Relaxed structures from a DFT study of an N vacancy near the interface of Si3N4 on Si(001)

They can include metastable forms and reference structures, such as a clean host or a free molecule. Learned potentials proposed many of the starting structures, and made any amorphous part.

A periodic cell (H18N71Si163, charge -3), relaxed in r2SCAN:
252
Lattice="11.5491 0 0 0 11.5491 0 0.5542 0.4135 28.1478" pbc="T T T"
N 6.686 3.601 0.069
N 11.414 4.839 0.149
Si 6.586 8.966 0.065
N 6.587 10.651 0.115
H 0.125 5.817 0.215
N 4.208 0.282 0.525
Si 9.769 0.431 0.754
Si 9.904 4.49 0.998
Si 9.739 8.438 0.958
Si 2.558 0.123 1.143
Si 3.35 4.056 1.279
Si 2.938 7.949 1.376
Si 5.681 11.476 1.388
Si 5.722 3.88 1.508
Si 5.3 7.897 1.613
Si 9.997 2.343 2.207
Si 2.348 2.152 2.335
Si 9.864 6.377 2.355
Si 2.42 5.943 2.467
Si 9.69 10.204 2.455
Si 6.035 5.927 2.647
Si 2.248 9.845 2.598
Si 6.092 1.915 2.678
Si 5.792 9.77 2.947
Si 0.339 2.264 3.649
Si 0.315 6.107 3.665
Si 8.134 2.158 3.774
Si 8.033 6.127 3.841
Si 0.166 9.945 3.753
Si 4.102 2.016 3.955
Si 7.907 9.905 3.962
Si 4.143 5.953 4.054
Si 3.919 9.843 4.244
Si 0.271 0.331 5.119
Si 8.011 4.113 5.131
Si 0.268 4.16 5.07
Si 0.258 7.979 5.127
Si 7.992 0.304 5.266
Si 4.113 3.98 5.291
Si 7.956 7.966 5.287
Si 4.058 7.854 5.428
Si 4.05 0.249 5.468
Si 9.921 4.109 6.506
Si 9.931 0.25 6.586
Si 2.129 4.079 6.555
Si 6.084 4.078 6.561
Si 2.08 7.907 6.643
Si 9.915 7.928 6.572
Si 2.068 0.254 6.676
Si 6.066 0.265 6.67
Si 6.04 7.931 6.663
Si 9.892 2.205 7.914
Si 9.878 5.998 7.93
Si 9.896 9.843 7.95
Si 2.099 2.199 7.98
Si 6.042 2.202 7.988
Si 2.108 5.973 7.963
Si 6.021 5.979 7.963
Si 2.113 9.832 7.985
Si 6.035 9.852 7.997
Si 4.064 2.188 9.297
Si 7.981 2.198 9.314
Si 0.214 5.973 9.345
Si 4.058 5.989 9.295
Si 7.945 5.989 9.31
Si 4.066 9.816 9.315
Si 7.957 9.813 9.336
Si 0.204 2.192 9.359
Si 0.223 9.801 9.376
Si 4.057 0.222 10.61
Si 7.943 0.234 10.615
Si 0.213 0.222 10.653
Si 4.041 4.097 10.691
Si 7.927 4.104 10.72
Si 4.048 7.88 10.706
Si 7.909 7.87 10.728
Si 0.213 4.098 10.753
Si 0.214 7.86 10.753
Si 5.993 0.249 11.926
Si 2.146 0.234 11.981
Si 5.959 4.106 12.044
Si 9.836 11.708 11.985
Si 2.15 4.106 12.106
Si 9.836 4.099 12.095
Si 9.825 7.811 12.102
Si 2.147 7.857 12.125
Si 5.955 7.851 12.094
Si 5.899 2.147 13.319
Si 9.824 2.09 13.283
Si 2.104 9.873 13.342
Si 6.004 9.886 13.274
Si 2.166 2.131 13.373
Si 9.817 9.779 13.357
Si 5.9 5.93 13.555
Si 9.822 5.944 13.591
Si 2.156 5.96 13.607
Si 7.865 2.03 14.543
Si 11.739 2.041 14.611
Si 4.077 10.027 14.585
Si 7.879 9.743 14.682
Si 11.73 9.792 14.721
Si 4.04 2.203 14.811
Si 7.823 5.85 14.922
Si 11.77 5.939 14.998
Si 4.037 5.936 15.125
Si 7.849 11.719 15.93
Si 4.128 8.219 15.985
Si 11.643 11.731 16.029
Si 4.008 0.283 16.136
Si 7.853 3.752 16.091
Si 11.71 3.805 16.113
Si 7.768 7.868 16.151
Si 11.845 7.986 16.252
Si 3.987 3.807 16.584
H 9.588 9.788 17.191
Si 9.677 0.677 17.293
Si 9.784 3.147 17.283
Si 9.736 8.295 17.307
Si 2.359 8.679 17.399
Si 6.019 11.69 17.388
Si 1.988 11.779 17.408
Si 5.905 8.519 17.483
Si 6.147 3.211 17.641
Si 1.794 3.298 17.733
N 6.064 10.126 18.199
N 2.099 10.238 18.278
N 6.265 1.535 18.46
N 1.611 1.627 18.497
N 2.774 7.427 18.559
H 6.384 6.669 18.848
N 5.652 7.371 18.775
N 9.777 3.986 18.88
H 11.579 7.161 18.889
H 6.806 10.094 18.909
N 6.622 4.318 18.959
N 1.317 4.507 18.951
N 4 5.08 19.448
Si 4.172 6.812 19.425
Si 9.904 11.123 19.4
Si 1.347 7.314 19.531
N 11.108 9.857 19.459
Si 9.799 8.676 19.615
Si 8.198 4.04 19.675
Si 11.304 4.235 19.759
Si 1.222 10.125 19.796
Si 0.75 1.345 20.049
N 8.723 10.039 20.12
N 10.639 0.832 20.246
Si 6.382 1.659 20.214
Si 5.344 4.275 20.2
Si 2.45 4.869 20.27
H 10.016 1.618 20.4
N 7.789 2.591 20.616
N 0.453 2.902 20.647
N 1.617 8.709 20.555
N 5.069 2.676 20.698
N 1.722 6.309 20.811
H 3.983 10.233 20.843
N 1.557 11.511 20.809
N 9.251 7.717 20.979
H 6.085 8.651 21.005
N 8.35 5.018 21.093
N 4.139 7.128 21.209
N 10.913 5.046 21.273
N 5.953 0.533 21.504
Si 2.56 7.688 21.529
H 6.475 5.755 21.644
Si 8.307 9.168 21.586
N 5.745 5.056 21.693
Si 9.549 6.114 21.695
N 6.581 9.189 21.714
N 3.049 4.33 21.818
N 3.958 10.349 21.858
Si 11.202 3.46 22.038
Si 8.246 3.561 22
Si 4.852 1.773 22.16
Si 2.622 11.423 22.221
Si 4.248 5.653 22.254
Si 5.662 10.539 22.284
N 3.14 1.525 22.364
N 9.735 2.759 22.379
H 11.526 8.702 22.474
H 10.942 11.5 22.727
Si 2.449 3.051 22.835
N 11.244 7.904 23.032
N 2.373 7.993 23.116
N 0.762 2.982 23.195
N 8.901 9.47 23.221
N 9.197 6.368 23.433
N 7.929 3.755 23.71
N 10.822 11.434 23.738
N 8.17 0.885 23.802
N 5.417 2.033 23.809
Si 9.759 8.022 23.831
N 2.044 10.738 23.758
Si 9.048 2.358 23.889
Si 1.047 7.352 23.911
N 1.267 5.708 24.034
N 4.159 5.87 23.963
N 5.995 10.785 23.998
Si 9.168 11.019 24.14
H 4.393 7.851 24.297
Si 2.624 9.17 24.307
Si 6.547 0.85 24.423
N 3.019 3.47 24.368
H 0.529 5.21 24.545
Si 8.298 5.267 24.51
Si 2.719 5.137 24.743
N 4.264 8.779 24.693
Si 0.725 11.441 24.697
Si 11.906 2.665 24.819
N 6.935 6.206 24.954
N 10.196 2.418 25.076
Si 4.395 2.744 25.082
Si 5.383 5.558 25.136
N 1.358 8.355 25.304
Si 5.535 9.713 25.293
N 1.244 1.368 25.382
N 10.055 8.328 25.544
N 11.851 4.035 25.842
N 8.767 10.778 25.813
N 5.071 4.075 25.928
N 9.019 4.803 26.035
N 11.83 10.642 26.096
N 6.584 0.985 26.162
N 3.883 1.556 26.189
Si 10.238 3.654 26.245
Si 11.627 8.967 26.244
N 6.956 8.78 26.276
Si 8.783 9.17 26.337
N 2.628 5.314 26.451
Si 6.679 7.023 26.504
N 5.087 6.476 26.646
N 4.795 10.504 26.572
Si 2.245 1.571 26.803
Si 5.043 0.591 26.962
H 4.015 10.023 26.999
Si 8.022 11.914 27.001
Si 1.362 4.339 27.174
Si 4.178 5.067 27.173
H 10.221 3.24 27.643
N 1.891 2.883 27.74
Si 8.511 5.047 27.716
N 7.761 6.572 27.711
N 9.098 1.278 27.838
Si 12.033 10.999 27.782
N 2.099 11.709 27.893
N 8.855 8.989 28.049
N 11.616 9.18 28
H 7.446 3.026 28.085
H 8.373 7.308 28.051
H 3.085 8.401 28.09

A periodic cell (H18N71Si163, charge +3), relaxed in r2SCAN:
252
Lattice="11.5491 0 0 0 11.5491 0 0.5542 0.4135 28.1478" pbc="T T T"
Si 6.572 8.948 0.01
N 6.95 3.499 0.095
N 11.419 5.006 0.112
N 6.585 10.634 0.12
H 0.065 5.998 0.198
N 4.176 0.222 0.562
Si 9.721 0.444 0.771
Si 9.722 8.467 0.943
Si 2.617 3.547 0.961
Si 9.938 4.548 0.975
Si 2.558 11.551 1.213
Si 2.814 7.786 1.293
Si 5.879 3.76 1.369
Si 5.652 11.379 1.39
Si 5.202 7.864 1.508
Si 9.993 2.36 2.203
Si 2.183 5.703 2.278
Si 9.784 6.394 2.365
Si 5.877 5.871 2.508
Si 9.637 10.195 2.478
Si 6.03 1.823 2.637
Si 2.348 1.903 2.608
Si 2.165 9.675 2.574
Si 5.722 9.665 2.934
Si 0.268 2.186 3.729
Si 8.093 2.161 3.74
Si 0.216 6.048 3.656
Si 7.899 6.052 3.763
Si 0.102 9.894 3.751
Si 3.968 5.776 3.882
Si 7.832 9.853 3.944
Si 4.154 1.943 4.054
Si 3.839 9.746 4.213
Si 0.203 4.123 5.093
Si 7.939 4.085 5.117
Si 0.184 7.925 5.116
Si 0.2 0.253 5.155
Si 7.909 0.267 5.232
Si 7.859 7.891 5.238
Si 4.06 3.937 5.303
Si 3.959 7.706 5.316
Si 4.008 0.127 5.488
Si 9.85 4.07 6.503
Si 9.825 7.86 6.531
Si 9.843 0.2 6.575
Si 2.073 4.037 6.558
Si 6.034 4.039 6.56
Si 5.938 7.847 6.595
Si 2.023 7.856 6.603
Si 2.019 0.21 6.679
Si 6.02 0.196 6.675
Si 9.821 2.16 7.905
Si 9.822 5.958 7.928
Si 9.825 9.783 7.925
Si 5.981 2.149 7.974
Si 2.044 2.158 7.979
Si 2.062 5.941 7.953
Si 5.974 5.937 7.957
Si 2.073 9.779 7.965
Si 5.978 9.767 7.965
Si 4.014 2.16 9.284
Si 7.918 2.156 9.303
Si 11.691 2.159 9.339
Si 11.715 5.942 9.33
Si 4.014 5.965 9.276
Si 7.899 5.956 9.303
Si 7.9 9.747 9.316
Si 11.719 9.75 9.339
Si 4.025 9.777 9.291
Si 4.017 0.188 10.578
Si 7.894 0.186 10.587
Si 11.719 0.184 10.612
Si 3.998 4.074 10.664
Si 7.88 4.066 10.702
Si 11.718 4.067 10.73
Si 7.88 7.832 10.722
Si 11.733 7.832 10.737
Si 4.017 7.855 10.683
Si 2.107 0.206 11.943
Si 5.949 0.224 11.906
Si 5.914 4.092 12.027
Si 9.801 11.677 11.955
Si 2.113 4.088 12.079
Si 9.797 4.079 12.081
Si 2.126 7.832 12.109
Si 5.922 7.83 12.079
Si 9.801 7.788 12.098
Si 2.142 2.11 13.327
Si 5.875 2.128 13.29
Si 9.8 2.064 13.254
Si 9.798 9.767 13.339
Si 2.071 9.858 13.314
Si 5.978 9.865 13.254
Si 5.881 5.917 13.54
Si 2.14 5.936 13.585
Si 9.801 5.924 13.58
Si 7.839 2.026 14.521
Si 11.734 2.03 14.583
Si 4.048 10.015 14.563
Si 7.856 9.737 14.665
Si 11.713 9.774 14.708
Si 4.018 2.203 14.778
Si 7.805 5.848 14.907
Si 11.766 5.924 14.973
Si 4.026 5.923 15.099
Si 7.855 11.717 15.902
Si 4.122 8.209 15.958
Si 11.626 11.731 15.997
Si 4.013 0.283 16.096
Si 7.865 3.748 16.067
Si 11.715 3.798 16.083
Si 7.776 7.865 16.13
Si 11.836 7.975 16.233
Si 3.993 3.813 16.561
H 9.601 9.79 17.114
Si 9.68 0.682 17.283
Si 9.796 3.161 17.274
Si 9.739 8.304 17.306
Si 2.365 8.675 17.394
Si 6.023 11.703 17.391
Si 1.991 11.789 17.399
Si 5.905 8.522 17.461
Si 6.169 3.221 17.641
Si 1.806 3.315 17.729
N 6.069 10.131 18.159
N 2.092 10.245 18.24
N 6.273 1.548 18.446
N 1.617 1.64 18.462
N 2.776 7.434 18.543
N 5.657 7.375 18.736
H 6.394 6.679 18.82
N 9.807 3.999 18.86
N 6.649 4.333 18.936
N 1.34 4.527 18.932
H 11.59 7.179 18.887
H 6.737 10.092 18.94
N 4.021 5.094 19.434
Si 4.183 6.827 19.411
N 11.124 9.889 19.437
Si 9.92 11.152 19.405
Si 1.357 7.327 19.537
Si 9.812 8.713 19.613
Si 8.227 4.065 19.66
Si 11.332 4.254 19.753
Si 1.237 10.146 19.793
Si 0.778 1.369 20.048
N 8.739 10.078 20.118
N 10.665 0.877 20.209
Si 6.416 1.683 20.219
Si 5.373 4.299 20.188
Si 2.476 4.886 20.268
H 10.042 1.659 20.388
N 1.638 8.73 20.543
N 7.827 2.614 20.599
N 0.507 2.929 20.649
N 5.104 2.701 20.694
N 1.75 6.328 20.813
N 1.591 11.537 20.797
H 3.998 10.235 20.866
N 9.284 7.758 20.977
N 8.39 5.045 21.073
H 6.097 8.621 21.084
N 4.166 7.164 21.189
N 10.947 5.068 21.264
N 5.992 0.563 21.512
Si 2.586 7.719 21.524
H 6.523 5.787 21.606
Si 8.335 9.21 21.593
N 5.788 5.093 21.669
Si 9.585 6.148 21.675
N 6.611 9.216 21.732
N 3.096 4.37 21.823
N 3.984 10.387 21.877
Si 11.243 3.485 22.036
Si 8.291 3.587 21.982
Si 4.884 1.801 22.158
Si 4.297 5.694 22.228
Si 2.654 11.467 22.224
Si 5.693 10.569 22.286
N 3.172 1.569 22.367
N 9.777 2.776 22.372
H 11.572 8.738 22.452
Si 2.5 3.097 22.839
H 11.019 11.551 22.785
N 11.29 7.954 23.03
N 2.41 8.06 23.11
N 0.812 3.029 23.209
N 8.953 9.532 23.226
N 9.245 6.418 23.412
N 7.977 3.799 23.698
N 8.211 0.931 23.845
N 5.439 2.052 23.825
Si 9.804 8.075 23.817
N 2.095 10.823 23.797
N 10.885 11.511 23.795
Si 9.091 2.402 23.886
N 4.223 5.915 23.945
Si 1.089 7.417 23.91
N 1.334 5.77 24.046
N 6.034 10.821 24.002
H 4.437 7.907 24.238
Si 9.221 11.071 24.16
Si 2.664 9.23 24.308
Si 6.579 0.88 24.433
N 3.062 3.518 24.39
H 0.561 5.25 24.446
Si 8.355 5.32 24.467
Si 2.794 5.198 24.723
N 4.297 8.803 24.696
Si 11.962 2.723 24.824
Si 0.792 11.521 24.752
N 6.999 6.258 24.944
N 10.254 2.483 25.067
Si 4.445 2.784 25.084
Si 5.451 5.605 25.1
N 1.398 8.411 25.312
Si 5.553 9.754 25.276
N 1.276 1.469 25.518
N 10.097 8.377 25.544
N 8.813 10.824 25.848
N 5.164 4.114 25.909
N 11.913 4.068 25.886
N 9.095 4.876 26
N 11.89 10.697 26.132
N 6.581 1 26.183
Si 10.28 3.702 26.229
Si 11.663 9.018 26.242
N 3.917 1.677 26.294
N 6.987 8.816 26.288
Si 8.825 9.207 26.336
N 2.737 5.408 26.451
Si 6.744 7.054 26.486
N 4.777 10.542 26.547
N 5.161 6.505 26.657
Si 2.302 1.693 26.9
Si 5.046 0.608 26.983
H 4.033 10.015 26.984
Si 8.011 11.931 27.007
Si 1.386 4.578 27.119
Si 4.316 5.081 27.151
H 10.224 3.268 27.627
Si 8.623 5.102 27.661
N 7.778 6.564 27.732
Si 12.006 11.057 27.803
N 9.03 1.331 27.898
N 2.094 3.19 27.871
H 2.988 8.365 28.01
N 11.614 9.232 28.018
N 2.033 11.884 27.989
H 7.824 2.934 28.12
H 8.373 7.303 28.101
N 8.85 8.985 28.053

A periodic cell (H18N71Si163, charge -1), relaxed in r2SCAN:
252
Lattice="11.5491 0 0 0 11.5491 0 0.5542 0.4135 28.1478" pbc="T T T"
N 6.702 3.586 0.093
Si 6.585 8.967 0.07
N 6.591 10.65 0.12
N 11.416 4.816 0.226
H 0.15 5.784 0.327
N 4.216 0.231 0.547
Si 9.75 0.432 0.759
Si 9.86 4.485 1.026
Si 9.726 8.429 0.958
Si 2.569 0.086 1.143
Si 3.397 4.107 1.305
Si 2.949 7.982 1.396
Si 5.694 11.47 1.407
Si 1.893 2.287 1.495
Si 5.752 3.852 1.538
Si 5.308 7.903 1.628
Si 9.909 2.341 2.232
Si 9.847 6.381 2.368
Si 2.435 5.977 2.489
Si 9.681 10.2 2.453
Si 2.262 9.868 2.647
Si 6.007 1.895 2.736
Si 6.025 5.926 2.654
Si 5.799 9.768 2.967
Si 0.377 2.294 3.475
Si 0.313 6.116 3.656
Si 0.162 9.959 3.748
Si 3.898 2.01 3.828
Si 8.067 2.152 3.784
Si 8.02 6.13 3.854
Si 7.91 9.912 3.977
Si 4.149 5.95 4.081
Si 3.939 9.88 4.284
Si 0.309 0.383 5.04
Si 0.289 4.135 4.997
Si 8 4.11 5.131
Si 0.263 7.992 5.113
Si 4.117 3.922 5.235
Si 7.994 0.31 5.279
Si 7.956 7.971 5.292
Si 4.077 0.33 5.439
Si 4.07 7.869 5.43
Si 9.967 0.273 6.545
Si 2.139 4.079 6.507
Si 6.064 4.076 6.541
Si 9.939 4.099 6.464
Si 2.088 0.274 6.635
Si 2.085 7.922 6.631
Si 9.924 7.931 6.562
Si 6.067 0.271 6.673
Si 6.046 7.938 6.671
Si 9.898 2.213 7.898
Si 2.107 5.971 7.929
Si 9.894 5.988 7.906
Si 9.923 9.86 7.929
Si 2.09 2.211 7.955
Si 6.046 2.211 7.983
Si 6.025 5.975 7.951
Si 2.115 9.854 7.964
Si 6.046 9.861 7.999
Si 0.205 2.202 9.345
Si 4.056 2.2 9.276
Si 7.983 2.203 9.303
Si 0.224 5.971 9.326
Si 4.056 5.996 9.269
Si 7.955 5.984 9.287
Si 4.069 9.831 9.298
Si 7.978 9.82 9.321
Si 0.239 9.806 9.367
Si 0.213 0.231 10.637
Si 4.054 0.235 10.591
Si 7.952 0.242 10.605
Si 0.213 4.104 10.742
Si 4.037 4.108 10.669
Si 7.935 4.111 10.707
Si 0.225 7.857 10.737
Si 4.051 7.887 10.68
Si 7.932 7.869 10.703
Si 5.991 0.257 11.911
Si 2.146 0.24 11.964
Si 5.954 4.113 12.028
Si 9.842 11.713 11.978
Si 2.153 4.109 12.096
Si 9.839 4.104 12.092
Si 9.836 7.814 12.097
Si 2.159 7.858 12.116
Si 5.964 7.861 12.07
Si 9.831 2.094 13.278
Si 5.906 2.154 13.307
Si 2.1 9.879 13.327
Si 6.001 9.895 13.263
Si 2.169 2.133 13.36
Si 9.819 9.783 13.351
Si 5.91 5.941 13.542
Si 9.826 5.946 13.592
Si 2.167 5.955 13.6
Si 7.869 2.037 14.531
Si 11.748 2.041 14.602
Si 4.07 10.027 14.571
Si 7.877 9.749 14.673
Si 11.729 9.79 14.71
Si 4.046 2.202 14.794
Si 7.826 5.857 14.916
Si 11.782 5.936 14.986
Si 4.05 5.939 15.108
Si 7.849 11.728 15.92
Si 4.126 8.225 15.979
Si 11.646 11.732 16.02
Si 4.013 0.282 16.127
Si 7.856 3.751 16.086
Si 11.712 3.802 16.108
Si 7.766 7.872 16.146
Si 11.845 7.985 16.242
Si 3.992 3.807 16.577
H 9.609 9.783 17.141
Si 9.681 0.673 17.285
Si 9.784 3.153 17.286
Si 9.739 8.293 17.302
Si 2.357 8.668 17.402
Si 6.023 11.696 17.387
Si 1.986 11.778 17.408
Si 5.901 8.521 17.482
Si 6.152 3.215 17.652
Si 1.791 3.298 17.741
N 6.076 10.129 18.184
N 2.098 10.233 18.264
N 6.256 1.541 18.459
N 1.611 1.627 18.491
N 2.765 7.415 18.553
N 5.638 7.372 18.765
N 9.78 3.982 18.882
H 6.387 6.694 18.874
H 11.574 7.159 18.883
H 6.812 10.098 18.901
N 6.621 4.322 18.961
N 1.314 4.502 18.954
Si 4.164 6.808 19.43
N 11.108 9.859 19.443
Si 9.904 11.124 19.4
N 3.995 5.075 19.453
Si 1.34 7.306 19.534
Si 9.798 8.679 19.613
Si 8.198 4.04 19.679
Si 11.304 4.23 19.771
Si 1.221 10.122 19.791
Si 0.753 1.344 20.054
N 8.722 10.042 20.113
N 10.64 0.838 20.234
Si 6.376 1.662 20.224
Si 5.343 4.279 20.211
Si 2.446 4.863 20.279
H 10.016 1.62 20.408
N 1.614 8.705 20.549
N 7.787 2.59 20.615
N 5.066 2.681 20.708
N 0.463 2.9 20.661
N 1.714 6.304 20.814
N 1.559 11.507 20.802
H 3.975 10.228 20.851
N 9.252 7.718 20.973
H 6.082 8.65 21.005
N 8.349 5.017 21.093
N 4.13 7.127 21.211
N 10.912 5.041 21.281
N 5.946 0.536 21.51
Si 2.551 7.687 21.533
Si 8.306 9.171 21.584
N 5.738 5.062 21.705
H 6.463 5.766 21.659
Si 9.548 6.114 21.697
N 6.58 9.192 21.71
N 3.04 4.329 21.831
N 3.953 10.347 21.866
Si 8.246 3.561 22.002
Si 11.201 3.456 22.051
Si 4.843 1.772 22.171
Si 2.617 11.421 22.225
Si 4.235 5.652 22.264
Si 5.66 10.538 22.287
N 3.13 1.525 22.367
N 9.733 2.752 22.381
H 11.528 8.69 22.479
H 10.942 11.521 22.737
Si 2.445 3.048 22.847
N 11.242 7.893 23.037
N 2.363 7.989 23.121
N 0.759 2.984 23.22
N 8.905 9.474 23.216
N 9.192 6.369 23.43
N 7.927 3.756 23.711
N 10.819 11.453 23.747
N 8.164 0.889 23.812
N 5.396 2.023 23.83
Si 9.754 8.021 23.83
N 2.035 10.744 23.769
Si 9.043 2.36 23.892
Si 1.042 7.349 23.924
N 4.135 5.864 23.974
N 5.999 10.785 23.996
N 1.256 5.703 24.092
Si 9.162 11.022 24.141
H 4.39 7.856 24.289
Si 2.618 9.17 24.311
Si 6.541 0.849 24.431
N 3.012 3.455 24.387
Si 8.295 5.27 24.509
H 0.508 5.221 24.593
N 4.259 8.782 24.689
Si 0.714 11.435 24.711
Si 11.901 2.66 24.84
Si 2.712 5.113 24.773
N 6.934 6.214 24.948
N 10.194 2.433 25.077
Si 4.397 2.754 25.108
Si 5.38 5.57 25.127
N 1.355 8.353 25.313
Si 5.526 9.72 25.289
N 1.232 1.367 25.432
N 10.043 8.321 25.544
N 8.756 10.776 25.811
N 11.864 3.984 25.923
N 5.088 4.092 25.932
N 9.022 4.809 26.037
N 11.799 10.632 26.1
N 6.571 0.989 26.169
Si 11.613 8.955 26.244
N 3.866 1.621 26.278
Si 10.219 3.64 26.271
N 6.944 8.791 26.284
Si 8.774 9.169 26.336
N 2.641 5.224 26.503
Si 6.671 7.036 26.494
N 4.763 10.532 26.541
N 5.072 6.506 26.623
Si 2.227 1.503 26.84
Si 5.042 0.597 26.985
H 3.999 10.04 26.985
Si 8.014 11.911 26.998
Si 1.342 4.342 27.238
Si 4.225 5.091 27.195
H 10.173 3.241 27.672
Si 8.501 5.054 27.714
N 7.736 6.57 27.712
N 9.098 1.276 27.822
Si 12.018 10.966 27.787
N 1.791 2.818 27.909
N 2.108 11.633 27.873
N 8.849 8.979 28.048
N 11.607 9.162 28.004
H 7.484 3.012 28.124
H 8.349 7.304 28.055
H 3.087 8.436 28.113
